Relaxed structures from a DFT study of these cases:
- MoCl5 adsorbed on a full inhibitor layer of butylphosphonic acid (bound by BuPO3H2 + OH* → PC4H10O3* + H2O; 5.4 per nm²) on amorphous Al2O3 with 7.2 OH per nm²
- the reaction [C4H9O3P]H* + MoCl5 → [C4H9O3P]MoCl4* + HCl at a full inhibitor layer of butylphosphonic acid (bound by BuPO3H2 + OH* → PC4H10O3* + H2O; 5.4 per nm²) on amorphous Al2O3 with 7.2 OH per nm²
- the reaction O-H* + MoCl5 → O-MoCl4* + HCl at a full inhibitor layer of butylphosphonic acid (bound by BuPO3H2 + OH* → PC4H10O3* + H2O; 5.4 per nm²) on amorphous Al2O3 with 7.2 OH per nm²
- the reaction MoCl5 → MoCl4* + Cl* at a full inhibitor layer of butylphosphonic acid (bound by BuPO3H2 + OH* → PC4H10O3* + H2O; 5.4 per nm²) on amorphous Al2O3 with 7.2 OH per nm²
- MoCl5 adsorbed on a full inhibitor layer of butylphosphonic acid (bound by BuPO3H2 + OH* → PC4H10O3* + H2O; 5.4 per nm²), less one molecule per cell, on amorphous Al2O3 with 7.2 OH per nm²
- the reaction [C4H9O3P]H* + MoCl5 → [C4H9O3P]MoCl4* + HCl at a full inhibitor layer of butylphosphonic acid (bound by BuPO3H2 + OH* → PC4H10O3* + H2O; 5.4 per nm²), less one molecule per cell, on amorphous Al2O3 with 7.2 OH per nm²
- the reaction MoCl5 → MoCl4* + Cl* at a full inhibitor layer of butylphosphonic acid (bound by BuPO3H2 + OH* → PC4H10O3* + H2O; 5.4 per nm²), less one molecule per cell, on amorphous Al2O3 with 7.2 OH per nm²
- the reaction O-H* + MoCl5 → O-MoCl4* + HCl at a full inhibitor layer of butylphosphonic acid (bound by BuPO3H2 + OH* → PC4H10O3* + H2O; 5.4 per nm²), less one molecule per cell, on amorphous Al2O3 with 7.2 OH per nm²

They can include metastable forms and reference structures, such as a clean host or a free molecule. Learned potentials proposed many of the starting structures, and made any amorphous part.

A slab (Al36C20H59O71P5), relaxed in r2SCAN+rVV10 with the first 52 atoms held:
191
Lattice="10.3634 0 0 -0.0736 10.699 0 0 0 32.5" pbc="T T F"
H 0.559 4.656 6
H 9.607 0.713 6.199
H 5.632 10.403 6.731
O 0.467 5.129 6.829
O 9.748 10.666 6.761
H 9.216 6.821 7.071
O 5.081 10.394 7.52
H 5.85 3.325 7.611
H 1.074 0.032 7.696
O 8.667 6.339 7.703
O 9.895 2.857 7.856
O 7.309 9.059 7.923
O 7.394 1.112 8.008
O 5.21 2.731 8.013
O 2.407 3.369 8.13
Al 9.449 4.684 8.081
Al 1.776 5.05 8.104
O 2.843 6.349 8.106
Al 8.641 10.293 8.097
O 1.708 0.529 8.281
Al 1.059 2.227 8.485
Al 5.694 1.061 8.626
O 7.882 4.029 8.639
O 9.609 8.793 8.656
Al 8.473 2.212 8.85
Al 5.698 9.097 8.78
Al 8.071 7.672 8.858
O 3.776 9.044 9.201
Al 3.864 3.176 9.336
O 0.419 4.942 9.326
O 9.387 0.712 9.424
Al 3.141 7.388 9.432
O 4.031 1.361 9.509
O 6.329 7.542 9.528
Al 2.936 10.63 9.5
O 5.972 10.427 9.972
Al 6.879 4.149 10.114
O 0.801 2.328 10.245
O 5.134 4.168 10.174
Al 10.305 8.272 10.16
O 1.593 7.613 10.329
O 9.011 7.104 10.36
O 7.605 2.534 10.503
O 2.728 4.054 10.619
Al 0.226 0.58 10.739
O 4.096 6.629 10.674
Al 0.954 4.024 10.781
O 1.936 10.629 10.955
O 7.274 5.504 11.122
Al 5.875 6.843 11.183
O 9.971 9.604 11.252
Al 4.009 4.947 11.604
Al 8.898 5.911 11.693
Al 5.819 10.237 11.7
O 10.046 4.496 11.928
Al 8.167 1.957 12.094
Al 2.022 7.29 12.089
O 6.236 8.502 12.189
O 9.832 1.368 12.258
O 4.351 0.191 12.364
O 7.112 0.546 12.538
O 2.475 5.619 12.526
O 4.554 3.445 12.641
O 5.271 5.894 12.635
O 0.33 7.483 12.669
Al 2.485 10.374 12.659
Al 10.059 9.158 12.901
Al 4.06 1.828 13.144
O 2.774 8.585 13.082
O 7.674 3.23 13.268
O 2.369 1.46 13.368
O 8.686 5.943 13.457
O 0.842 10.284 13.467
Al 0.54 1.32 13.822
Al 5.989 3.515 13.774
Al 9.612 4.382 13.819
Al 7.013 8.534 13.818
O 8.743 8.602 13.88
Al 2.261 5.292 14.249
Al 6.802 0.766 14.307
O 5.436 1.863 14.305
Al 5.081 6.119 14.336
Al 9.902 7.005 14.343
O 10.132 2.8 14.473
O 0.579 5.478 14.49
O 3.421 6.583 14.712
O 6.311 7.271 14.827
O 6.248 9.835 14.752
O 2.878 3.829 14.995
O 5.674 4.661 15.045
Al 2.693 8.222 14.998
O 8.264 1.058 15.112
O 0.898 8.113 15.144
O 3.587 9.815 15.366
H 3.088 10.613 15.61
O 0.74 0.657 15.7
H 6.73 6.956 15.666
Al 8.731 2.608 15.828
O 8.964 4.444 15.796
H 1.94 1.371 16.019
O 9.167 6.928 16.016
H 0.613 8.187 16.063
Al 5.223 9.851 16.207
H 8.498 10.541 16.15
O 2.877 1.667 16.294
P 3.097 3.21 16.394
O 7.081 2.996 16.564
H 6.587 2.166 16.746
P 8.651 5.673 16.697
O 2.849 7.803 16.85
O 7.153 5.81 16.907
O 9.107 10.158 16.868
O 5.759 0.57 17.007
P 10.276 0.566 16.998
O 4.465 3.343 16.957
H 0.917 3.839 16.995
Al 5.869 4.475 16.958
O 4.603 5.968 17.223
O 5.258 8.402 17.172
O 9.661 1.944 17.274
C 1.89 3.923 17.482
H 2.15 4.989 17.509
P 4.152 7.375 17.55
H 5.475 0.938 17.873
H 1.199 9.665 18.003
H 0.133 5.73 18.145
H 1.918 0.577 18.218
C 9.434 5.527 18.294
C 0.925 10.689 18.291
H 9.337 4.498 18.658
O 6.113 4.229 18.788
H 8.717 7.507 18.81
C 1.896 3.309 18.893
H 2.667 2.534 18.978
H 0.929 2.827 19.059
O 5.242 1.826 19.344
C 8.828 6.526 19.287
C 3.809 7.575 19.292
H 3.502 8.617 19.414
H 7.818 6.192 19.541
H 2.924 6.962 19.493
C 0.48 0.02 19.727
H 8.22 2.338 19.665
P 5.947 3.064 19.767
H 9.845 10.139 19.812
H 3.164 4.71 19.885
H 1.469 5.173 19.874
H 0.23 1.048 20.005
C 2.147 4.324 19.997
H 5.387 6.285 19.99
H 5.709 7.988 20.224
H 0.285 7.094 20.28
C 4.919 7.233 20.281
H 2.433 10.638 20.436
C 7.562 2.686 20.468
C 9.672 6.672 20.547
H 1.595 9.098 20.468
C 1.472 10.166 20.674
H 7.979 3.627 20.849
O 5.153 3.686 21.036
H 5.193 4.649 21.024
H 9.874 5.682 20.972
H 7.328 0.658 21.152
H 8.765 8.536 21.189
C 1.96 3.709 21.374
H 2.631 2.858 21.505
H 0.93 3.362 21.504
C 7.447 1.653 21.594
C 8.999 7.547 21.594
H 3.588 6.38 21.734
C 4.354 7.163 21.699
H 8.061 7.097 21.921
H 3.829 8.102 21.91
H 9.553 1.49 21.977
C 1.166 10.367 22.15
H 6.535 1.84 22.17
H 2.174 4.423 22.173
H 1.24 0.729 22.408
H 0.19 9.958 22.414
C 8.635 1.668 22.544
H 9.631 7.682 22.474
H 5.958 5.994 22.605
C 5.396 6.918 22.78
H 6.116 7.738 22.822
H 1.915 9.876 22.775
H 8.734 2.67 22.976
H 8.305 10.332 23.246
C 8.501 0.639 23.657
H 4.931 6.831 23.763
H 9.377 0.625 24.307
H 7.625 0.847 24.275

A slab (Al36C20H59O71P5), relaxed in r2SCAN+rVV10 with the first 52 atoms held:
191
Lattice="10.3634 0 0 -0.0736 10.699 0 0 0 32.5" pbc="T T F"
H 0.559 4.656 6
H 9.607 0.713 6.199
H 5.632 10.403 6.731
O 0.467 5.129 6.829
O 9.748 10.666 6.761
H 9.216 6.821 7.071
O 5.081 10.394 7.52
H 5.85 3.325 7.611
H 1.074 0.032 7.696
O 8.667 6.339 7.703
O 9.895 2.857 7.856
O 7.309 9.059 7.923
O 7.394 1.112 8.008
O 5.21 2.731 8.013
O 2.407 3.369 8.13
Al 9.449 4.684 8.081
Al 1.776 5.05 8.104
O 2.843 6.349 8.106
Al 8.641 10.293 8.097
O 1.708 0.529 8.281
Al 1.059 2.227 8.485
Al 5.694 1.061 8.626
O 7.882 4.029 8.639
O 9.609 8.793 8.656
Al 8.473 2.212 8.85
Al 5.698 9.097 8.78
Al 8.071 7.672 8.858
O 3.776 9.044 9.201
Al 3.864 3.176 9.336
O 0.419 4.942 9.326
O 9.387 0.712 9.424
Al 3.141 7.388 9.432
O 4.031 1.361 9.509
O 6.329 7.542 9.528
Al 2.936 10.63 9.5
O 5.972 10.427 9.972
Al 6.879 4.149 10.114
O 0.801 2.328 10.245
O 5.134 4.168 10.174
Al 10.305 8.272 10.16
O 1.593 7.613 10.329
O 9.011 7.104 10.36
O 7.605 2.534 10.503
O 2.728 4.054 10.619
Al 0.226 0.58 10.739
O 4.096 6.629 10.674
Al 0.954 4.024 10.781
O 1.936 10.629 10.955
O 7.274 5.504 11.122
Al 5.875 6.843 11.183
O 9.971 9.604 11.252
Al 4.009 4.947 11.604
Al 8.897 5.914 11.699
Al 5.82 10.242 11.695
O 10.046 4.498 11.929
Al 8.187 1.962 12.088
Al 2.018 7.277 12.089
O 6.232 8.512 12.185
O 9.843 1.362 12.271
O 4.359 0.196 12.367
O 7.125 0.546 12.526
O 2.484 5.61 12.546
O 5.271 5.897 12.632
O 4.537 3.456 12.655
O 0.323 7.482 12.667
Al 2.492 10.369 12.658
Al 10.062 9.166 12.901
Al 4.054 1.831 13.145
O 2.784 8.564 13.071
O 7.648 3.212 13.263
O 2.372 1.47 13.351
O 8.687 5.935 13.467
O 0.864 10.273 13.452
Al 5.978 3.532 13.773
Al 9.631 4.384 13.82
Al 7.006 8.57 13.811
Al 0.583 1.312 13.877
O 8.736 8.62 13.879
Al 6.808 0.804 14.273
O 5.424 1.877 14.318
Al 2.266 5.275 14.274
Al 5.079 6.142 14.328
Al 9.905 7.007 14.339
O 10.099 2.796 14.472
O 0.585 5.483 14.485
O 3.416 6.58 14.739
O 6.199 9.882 14.728
O 6.318 7.292 14.797
O 5.662 4.682 15.039
Al 2.672 8.211 14.989
O 2.808 3.82 15.094
O 0.894 8.115 15.145
O 8.196 1.076 15.19
O 3.458 9.86 15.308
O 0.738 0.646 15.643
H 6.742 6.973 15.637
H 2.834 10.567 15.578
Al 8.756 2.617 15.858
O 9.012 4.458 15.858
O 9.209 6.95 16.023
H 0.578 8.24 16.048
Al 5.101 9.899 16.109
H 8.519 10.518 16.186
O 3.055 1.662 16.382
P 3.106 3.216 16.48
O 7.091 3.058 16.579
H 4.005 1.309 16.68
P 8.673 5.71 16.709
H 6.561 2.264 16.751
O 7.167 5.87 16.849
P 10.337 0.564 16.945
O 2.879 7.852 16.9
O 9.145 10.152 16.885
O 5.244 0.666 16.995
O 4.472 3.481 17.026
Al 5.89 4.558 16.953
O 5.292 8.463 17.047
O 4.644 6.033 17.219
O 9.695 1.929 17.276
H 0.912 3.495 17.367
P 4.218 7.444 17.537
H 1.965 4.901 17.613
C 1.914 3.806 17.666
H 5.414 0.969 17.932
H 1.272 9.648 17.903
H 1.961 0.554 18.203
C 0.976 10.654 18.23
H 0.062 5.815 18.296
C 9.354 5.611 18.357
H 9.229 4.59 18.727
O 6.205 4.314 18.788
H 8.623 7.603 18.81
H 2.436 2.223 19.045
C 2.289 3.307 19.064
O 5.542 1.827 19.283
H 3.267 3.708 19.331
C 8.638 6.61 19.275
C 4.199 7.708 19.307
H 7.597 6.292 19.363
H 3.946 8.762 19.468
H 5.248 7.596 19.606
H 9.825 10.018 19.636
C 0.392 10.596 19.639
P 6.083 3.133 19.748
H 8.384 2.552 19.808
H 0.296 3.277 19.89
H 2.262 6.947 19.88
H 0.204 0.907 19.971
H 3.541 5.758 19.953
C 1.293 3.641 20.164
C 3.313 6.809 20.158
H 1.63 8.96 20.227
H 1.206 4.729 20.265
C 7.665 2.882 20.566
H 10.237 7.203 20.595
C 1.393 9.962 20.601
H 2.332 10.528 20.566
C 9.262 6.707 20.662
O 5.132 3.672 20.949
H 8.009 3.85 20.948
H 5.146 4.636 20.966
H 9.46 5.702 21.05
H 7.386 0.869 21.27
H 8.132 8.464 21.259
H 1.706 1.938 21.431
C 1.73 3.028 21.487
C 3.502 7.126 21.641
C 8.357 7.46 21.629
C 7.549 1.862 21.701
H 2.76 3.303 21.721
H 7.404 6.936 21.748
H 3.414 8.209 21.776
H 4.533 6.883 21.928
H 9.659 1.629 22.013
C 0.895 9.866 22.034
H -0.06 9.341 22.083
H 6.66 2.084 22.3
H 1.088 3.336 22.314
H 1.493 6.656 22.3
H 0.821 0.156 22.471
H 2.634 5.328 22.489
C 8.768 1.842 22.61
C 2.526 6.41 22.56
H 8.807 7.558 22.619
H 1.603 9.33 22.668
H 8.919 2.843 23.031
H 8.416 10.518 23.337
H 2.683 6.694 23.602
C 8.636 0.826 23.736
H 9.523 0.806 24.371
H 7.776 1.058 24.368

A slab (Al36C20Cl5H59MoO71P5, net moment 1 μB), relaxed in r2SCAN+rVV10 with the first 52 atoms held:
197
Lattice="10.3634 0 0 -0.0736 10.699 0 0 0 32.5" pbc="T T F"
H 0.559 4.656 6
H 9.607 0.713 6.199
H 5.632 10.403 6.731
O 0.467 5.129 6.829
O 9.748 10.666 6.761
H 9.216 6.821 7.071
O 5.081 10.394 7.52
H 5.85 3.325 7.611
H 1.074 0.032 7.696
O 8.667 6.339 7.703
O 9.895 2.857 7.856
O 7.309 9.059 7.923
O 7.394 1.112 8.008
O 5.21 2.731 8.013
O 2.407 3.369 8.13
Al 9.449 4.684 8.081
Al 1.776 5.05 8.104
O 2.843 6.349 8.106
Al 8.641 10.293 8.097
O 1.708 0.529 8.281
Al 1.059 2.227 8.485
Al 5.694 1.061 8.626
O 7.882 4.029 8.639
O 9.609 8.793 8.656
Al 8.473 2.212 8.85
Al 5.698 9.097 8.78
Al 8.071 7.672 8.858
O 3.776 9.044 9.201
Al 3.864 3.176 9.336
O 0.419 4.942 9.326
O 9.387 0.712 9.424
Al 3.141 7.388 9.432
O 4.031 1.361 9.509
O 6.329 7.542 9.528
Al 2.936 10.63 9.5
O 5.972 10.427 9.972
Al 6.879 4.149 10.114
O 0.801 2.328 10.245
O 5.134 4.168 10.174
Al 10.305 8.272 10.16
O 1.593 7.613 10.329
O 9.011 7.104 10.36
O 7.605 2.534 10.503
O 2.728 4.054 10.619
Al 0.226 0.58 10.739
O 4.096 6.629 10.674
Al 0.954 4.024 10.781
O 1.936 10.629 10.955
O 7.274 5.504 11.122
Al 5.875 6.843 11.183
O 9.971 9.604 11.252
Al 4.009 4.947 11.604
Al 8.9 5.908 11.692
Al 5.806 10.247 11.689
O 10.058 4.5 11.935
Al 8.179 1.971 12.096
Al 2.03 7.274 12.095
O 6.225 8.514 12.158
O 9.834 1.361 12.278
O 4.349 0.202 12.372
O 7.104 0.557 12.512
O 2.504 5.609 12.573
O 5.274 5.884 12.623
O 4.518 3.455 12.676
O 0.339 7.486 12.664
Al 2.488 10.374 12.663
Al 10.079 9.17 12.897
O 2.788 8.568 13.084
Al 4.04 1.831 13.161
O 7.595 3.202 13.269
O 2.366 1.474 13.384
O 8.709 5.944 13.456
O 0.867 10.283 13.457
Al 5.943 3.532 13.812
Al 9.666 4.414 13.839
Al 7.027 8.575 13.763
Al 0.575 1.309 13.908
O 8.746 8.634 13.854
Al 6.788 0.823 14.25
Al 2.293 5.272 14.308
Al 5.083 6.16 14.308
Al 9.911 7.025 14.334
O 5.386 1.869 14.362
O 10.114 2.815 14.471
O 0.612 5.506 14.503
O 6.367 7.271 14.714
O 6.204 9.88 14.678
O 3.432 6.593 14.768
Al 2.648 8.218 15.006
O 8.178 1.129 15.143
O 5.585 4.69 15.074
O 0.869 8.148 15.128
O 2.825 3.824 15.181
O 3.452 9.883 15.322
H 6.757 6.975 15.582
H 2.822 10.576 15.613
O 0.738 0.617 15.689
Al 8.744 2.656 15.836
O 8.966 4.5 15.786
O 9.179 6.98 15.995
H 0.548 8.308 16.025
Al 5.114 9.8 16.04
H 8.463 10.588 16.103
O 2.965 1.696 16.543
O 7.093 3.121 16.596
P 3.081 3.275 16.596
P 8.623 5.742 16.667
O 7.108 5.92 16.777
O 5.226 8.281 16.838
O 9.05 10.187 16.817
O 2.783 7.861 16.892
P 10.268 0.567 16.964
H 6.678 2.327 16.963
Al 5.89 4.566 16.976
H 3.726 1.357 17.067
O 9.664 1.964 17.228
O 4.463 3.475 17.155
H 0.872 3.779 17.235
O 4.477 5.988 17.438
Cl 5.602 0.53 17.545
P 4.111 7.467 17.559
C 1.847 3.896 17.711
H 2.052 4.971 17.8
H 0 5.64 18.251
C 9.275 5.612 18.309
H 0.757 9.564 18.277
C 0.662 10.648 18.42
H 1.748 0.344 18.505
H 8.977 4.646 18.726
H 8.956 7.725 18.672
O 6.356 4.449 18.8
H 1.51 2.188 18.951
H 4.104 5.284 19.009
C 1.918 3.186 19.068
H 7.661 6.685 19.236
C 8.749 6.768 19.168
C 4.125 7.974 19.267
H 4.312 9.052 19.278
H 2.957 3.053 19.364
H 9.178 10.548 19.53
C 10.257 0.26 19.673
H 5.012 7.505 19.708
H 10.115 1.341 19.755
H 2.074 8.33 19.792
O 4.173 4.923 19.924
H 2.538 6.642 19.925
H 0.095 3.733 20.079
P 5.615 4.308 20.112
H 1.336 4.968 20.137
C 2.883 7.664 20.104
C 1.172 3.888 20.198
O 6.87 0.426 20.384
Cl 3.832 0.46 20.394
O 5.449 2.853 20.54
H 0.075 6.968 20.474
H 7.064 10.201 20.467
C 9.364 6.783 20.561
H 8.733 8.807 20.936
H 0.485 9.336 20.913
H 1.539 0.072 21.036
H 9.271 5.794 21.023
C 0.433 10.428 20.961
H 6.383 6.277 21.096
C 6.327 5.242 21.444
C 8.72 7.84 21.44
Mo 5.728 1.205 21.63
H 1.583 2.3 21.618
C 1.624 3.388 21.561
H 7.346 4.887 21.613
C 3.173 7.84 21.593
H 7.683 7.608 21.671
H 2.659 3.677 21.751
H 4.131 7.361 21.815
H 3.322 8.9 21.807
C 10.108 0.169 22.2
H 8.989 10.554 22.187
H 10.108 1.256 22.289
H 1.946 6.198 22.314
H 1.002 3.791 22.364
H 1.145 7.772 22.37
H 9.238 7.967 22.391
H 4.47 5.442 22.542
C 2.101 7.264 22.505
C 5.51 5.161 22.738
Cl 6.003 9.828 22.737
Cl 7.432 2.297 22.785
H 5.492 4.132 23.096
H 0.128 10.462 23.105
Cl 4.267 1.674 23.345
H 6.108 7.097 23.473
H 2.384 7.379 23.552
C 6.09 6.059 23.823
H 7.132 5.771 24
H 4.261 6.276 24.962
C 5.297 5.966 25.117
H 5.283 4.94 25.493
H 5.723 6.604 25.892

A slab (Al36C20Cl5H59MoO71P5, net moment 1 μB), relaxed in r2SCAN+rVV10 with the first 52 atoms held:
197
Lattice="10.3634 0 0 -0.0736 10.699 0 0 0 32.5" pbc="T T F"
H 0.559 4.656 6
H 9.607 0.713 6.199
H 5.632 10.403 6.731
O 0.467 5.129 6.829
O 9.748 10.666 6.761
H 9.216 6.821 7.071
O 5.081 10.394 7.52
H 5.85 3.325 7.611
H 1.074 0.032 7.696
O 8.667 6.339 7.703
O 9.895 2.857 7.856
O 7.309 9.059 7.923
O 7.394 1.112 8.008
O 5.21 2.731 8.013
O 2.407 3.369 8.13
Al 9.449 4.684 8.081
Al 1.776 5.05 8.104
O 2.843 6.349 8.106
Al 8.641 10.293 8.097
O 1.708 0.529 8.281
Al 1.059 2.227 8.485
Al 5.694 1.061 8.626
O 7.882 4.029 8.639
O 9.609 8.793 8.656
Al 8.473 2.212 8.85
Al 5.698 9.097 8.78
Al 8.071 7.672 8.858
O 3.776 9.044 9.201
Al 3.864 3.176 9.336
O 0.419 4.942 9.326
O 9.387 0.712 9.424
Al 3.141 7.388 9.432
O 4.031 1.361 9.509
O 6.329 7.542 9.528
Al 2.936 10.63 9.5
O 5.972 10.427 9.972
Al 6.879 4.149 10.114
O 0.801 2.328 10.245
O 5.134 4.168 10.174
Al 10.305 8.272 10.16
O 1.593 7.613 10.329
O 9.011 7.104 10.36
O 7.605 2.534 10.503
O 2.728 4.054 10.619
Al 0.226 0.58 10.739
O 4.096 6.629 10.674
Al 0.954 4.024 10.781
O 1.936 10.629 10.955
O 7.274 5.504 11.122
Al 5.875 6.843 11.183
O 9.971 9.604 11.252
Al 4.009 4.947 11.604
Al 8.899 5.905 11.686
Al 5.814 10.248 11.694
O 10.048 4.493 11.93
Al 8.187 1.967 12.092
Al 2.034 7.279 12.093
O 6.227 8.512 12.164
O 9.84 1.358 12.283
O 4.353 0.2 12.373
O 7.115 0.556 12.527
O 2.488 5.604 12.55
O 5.27 5.887 12.628
O 4.527 3.447 12.661
O 0.342 7.492 12.664
Al 2.487 10.374 12.664
Al 10.076 9.175 12.898
O 2.788 8.574 13.083
Al 4.047 1.828 13.163
O 7.628 3.212 13.262
O 2.372 1.466 13.4
O 8.698 5.949 13.445
O 0.867 10.281 13.469
Al 5.962 3.526 13.783
Al 9.636 4.4 13.83
Al 7.022 8.553 13.773
O 8.741 8.635 13.848
Al 0.573 1.305 13.926
Al 6.8 0.815 14.271
O 5.403 1.869 14.349
Al 2.274 5.265 14.282
Al 5.073 6.132 14.326
Al 9.913 7.02 14.316
O 10.106 2.81 14.487
O 0.596 5.494 14.487
O 3.41 6.584 14.728
O 6.221 9.869 14.695
O 6.316 7.288 14.755
O 5.632 4.666 15.05
Al 2.656 8.202 15.009
O 2.835 3.818 15.137
O 0.881 8.131 15.14
O 8.152 1.152 15.212
O 3.481 9.855 15.34
H 6.722 6.971 15.613
H 2.86 10.56 15.616
O 0.683 0.599 15.71
O 8.971 4.519 15.789
Al 8.744 2.682 15.875
O 9.155 7.005 15.956
H 0.555 8.284 16.035
Al 5.139 9.754 16.059
H 8.436 10.628 16.225
O 2.914 1.707 16.524
P 3.097 3.287 16.557
O 7.127 3.17 16.686
P 8.622 5.77 16.651
O 7.113 5.929 16.79
O 2.837 7.835 16.902
P 10.269 0.61 17.018
H 6.688 2.372 17.01
Al 5.861 4.594 16.987
O 5.27 8.322 16.987
O 9.021 10.251 16.953
H 3.659 1.361 17.058
O 4.49 3.416 17.098
O 4.532 5.949 17.157
O 9.69 2.019 17.269
H 0.905 3.681 17.297
Cl 5.627 0.59 17.476
P 4.161 7.366 17.538
H 1.991 5.052 17.605
C 1.892 3.962 17.671
H 0.028 5.779 18.203
C 9.304 5.732 18.282
H 0.908 9.661 18.289
C 0.817 0.036 18.442
H 1.804 0.499 18.463
H 8.887 7.857 18.478
O 6.197 4.541 18.839
H 9.036 4.793 18.772
H 2.224 2.376 19.107
C 2.132 3.466 19.099
C 8.759 6.938 19.062
H 7.68 6.811 19.183
C 4.19 7.577 19.306
H 6.714 10.676 19.282
H 3.094 3.844 19.444
H 4.394 8.636 19.492
H 5.071 7.016 19.64
H 2.094 7.717 19.735
H 9.343 10.586 19.704
C 0.072 0.283 19.768
H 0.089 3.436 19.762
H 10.33 1.36 19.924
H 2.751 6.091 19.936
C 1.044 3.862 20.086
H 0.915 4.947 20.081
C 2.959 7.153 20.099
P 6.085 3.978 20.229
O 6.902 10.665 20.237
Cl 4.055 0.239 20.287
O 6.121 2.456 20.282
H 0.078 7.498 20.26
C 9.438 7.101 20.417
O 4.705 4.481 20.831
H 7.638 5.61 20.828
H 0.785 9.273 20.788
H 9.587 6.124 20.886
H 8.489 8.987 20.903
C 0.744 10.355 20.94
H 1.779 10.692 20.912
H 8.237 3.993 21.181
C 7.369 4.656 21.271
C 8.645 8.004 21.345
Mo 5.993 0.821 21.535
H 1.657 2.345 21.509
C 1.378 3.399 21.495
H 4.426 3.898 21.57
C 3.176 7.418 21.587
H 7.653 7.591 21.552
H 3.422 8.475 21.721
H 2.224 3.957 21.898
H 4.061 6.857 21.905
H 0.536 3.541 22.177
H 1.674 6.021 22.323
H 1.134 7.697 22.279
H 9.147 8.141 22.303
C 0.183 10.661 22.318
H 9.512 10.342 22.426
H 0.288 1.03 22.53
C 1.994 7.054 22.474
C 6.998 4.866 22.742
Cl 7.774 1.598 22.776
Cl 4.491 2.141 22.83
H 6.302 5.71 22.815
Cl 5.691 9.738 22.954
H 6.472 3.994 23.139
H 0.775 10.158 23.086
H 8.782 5.984 23.207
H 8.89 4.265 23.545
H 2.253 7.171 23.528
C 8.224 5.133 23.608
C 7.85 5.394 25.059
H 7.203 6.27 25.145
H 7.315 4.541 25.482
H 8.734 5.572 25.673
